Relaxed structures from a DFT study of interstitial H in amorphous In-Ga-Zn oxide (In:Ga:Zn = 2:2:1)

They can include metastable forms and reference structures, such as a clean host or a free molecule. Learned potentials proposed many of the starting structures, and made any amorphous part.

A periodic cell (Ga28HIn28O98Zn14, charge -1), relaxed in HSE06:
169
Lattice="12.8371 0 0 0 12.8371 0 0 0 12.8371" pbc="T T T"
O 6.299 1.707 0.022
O 6.83 9.549 0.032
Ga 7.838 0.719 0.274
O 0.241 0.074 0.403
O 4.722 11.564 0.364
O 9.334 1.691 0.544
In 5.796 3.862 0.474
Ga 11.553 11.88 0.557
O 2.523 5.036 0.652
O 6.886 6.788 0.715
Ga 11.171 8.732 0.65
Ga 1.311 9.931 0.782
O 9.415 4.971 1.125
In 0.966 6.398 1.098
O 9.416 8.937 1.132
In 8.286 10.729 1.093
Ga 2.481 3.22 1.173
O 1.984 8.307 1.218
O 12.317 10.188 1.233
O 12.514 4.597 1.474
In 5.623 8.293 1.536
O 11.921 7.355 1.616
O 3.308 0.594 1.669
Ga 7.813 5.619 1.794
O 2.089 11.229 1.818
O 10.234 11.927 1.802
O 7.377 12.491 1.798
Ga 1.38 0.277 1.887
Zn 10.938 5.719 1.975
O 7.308 3.794 2.087
Ga 3.931 11.382 2.075
O 1.306 2.217 2.246
In 9.284 2.975 2.156
Ga 4.681 5.082 2.443
O 11.193 2.331 2.631
O 4.386 6.891 2.564
O 3.636 3.484 2.744
O 7.239 9.504 2.709
O 4.407 9.629 2.721
Ga 12.733 3.267 2.804
O 1.267 6.548 3.215
In 2.77 8.106 3.154
In 8.968 8.393 3.222
Zn 12.333 10.61 3.221
In 10.809 0.382 3.339
In 4.266 1.501 3.268
O 7.982 6.622 3.292
O 0.196 12.703 3.26
Ga 7.36 0.224 3.566
O 10.866 9.132 3.643
O 8.914 1.227 3.684
O 6.259 1.752 3.688
O 4.705 12.078 3.668
O 10.703 6.17 3.873
O 0.823 9.349 3.939
O 5.728 4.924 4.039
In 12.32 7.597 3.996
Ga 6.886 3.506 4.063
H 3.12 4.147 4.14
O 8.772 3.882 4.162
In 5.954 10.215 4.235
O 0.032 3.889 4.526
O 11.271 11.569 4.628
Zn 6.605 6.513 4.68
O 7.372 11.67 4.785
Zn 1.247 5.466 4.899
O 2.903 4.498 5.036
O 3.441 1.269 5.104
Ga 9.783 5.208 5.122
O 5.928 8.215 5.159
O 2.952 8.424 5.21
Ga 10.404 10.038 5.319
O 11.255 1.275 5.408
Zn 9.2 2.31 5.388
O 8.93 8.808 5.396
In 0.326 12.818 5.373
Ga 1.577 9.634 5.588
O 1.918 11.506 5.705
O 0.409 6.935 5.763
In 3.956 12.287 5.893
Ga 12.183 2.93 6
O 6.85 3.159 5.985
O 10.439 3.772 6.144
O 8.12 5.946 6.079
O 0.87 1.81 6.227
In 2.645 2.817 6.179
Ga 4.483 8.511 6.183
O 4.706 10.387 6.234
O 11.731 9.273 6.336
O 8.712 0.959 6.735
Ga 9.076 7.503 6.665
O 9.723 11.267 6.726
O 5.849 0.085 6.85
Ga 10.536 0.154 6.763
O 10.606 6.445 6.776
Ga 6.028 1.861 7.015
In 7.679 11.825 6.977
O 12.369 12.19 7.311
O 1.464 9.538 7.424
In 12.417 7.624 7.494
O 4.302 2.377 7.559
In 7.367 4.525 7.551
O 12.531 3.775 7.706
O 2.494 4.216 7.81
Zn 11.295 10.444 7.848
Zn 1.456 11.498 7.933
O 4.217 8.118 7.956
O 6.759 10.168 7.967
In 10.799 4.79 8.144
O 3.375 12.228 8.122
O 5.552 5.296 8.222
O 10.839 1.25 8.263
O 8.84 7.933 8.396
O 6.846 2.544 8.546
Ga 4.211 4.085 8.463
In 4.738 10.517 8.53
Ga 2.478 8.489 8.575
O 9.021 4.005 8.661
In 8.866 1.708 8.77
Ga 1.104 3.511 8.826
O 1.281 7.174 8.791
O 11.766 8.957 9.069
Ga 7.578 9.062 9.144
O 8.237 12.325 9.192
Ga 11.928 0.122 9.267
In 3.574 1.157 9.363
O 1.572 1.838 9.412
O 11.663 6.257 9.409
Zn 5.094 6.804 9.489
O 10.813 11.461 9.465
O 3.117 9.775 9.707
O 0.625 11.851 9.75
O 4.204 3.325 10.127
In 10.293 7.807 10.108
O 6.46 7.978 10.131
Ga 0.522 6.33 10.238
O 1.061 4.567 10.326
O 5.527 10.886 10.439
Zn 6.755 12.365 10.399
O 5.353 0.875 10.481
O 8.762 9.571 10.504
In 6.514 2.638 10.649
Ga 9.318 11.393 10.614
O 3.709 6.24 10.696
In 12.253 10.216 10.741
Zn 2.343 11.209 10.738
O 8.466 1.785 10.768
O 11.793 1.096 10.854
O 2.81 0.18 11.248
O 9.092 6.645 11.293
In 0.924 1.121 11.429
In 2.907 4.428 11.456
Zn 10.216 2.023 11.624
O 10.766 3.875 11.579
O 7.097 4.284 11.719
O 11.466 8.506 11.722
Zn 9.079 4.785 11.834
O 1.126 6.907 11.846
O 1.212 10.133 11.833
Zn 2.977 7.614 11.912
In 7.609 7.863 11.902
O 10.755 11.207 11.937
O 8.083 12.023 12.03
Ga 5.251 10.172 12.068
O 1.239 2.906 12.425
Zn 12.399 3.819 12.439
In 4.412 0.734 12.545
O 4.382 8.67 12.609
O 3.857 2.799 12.768
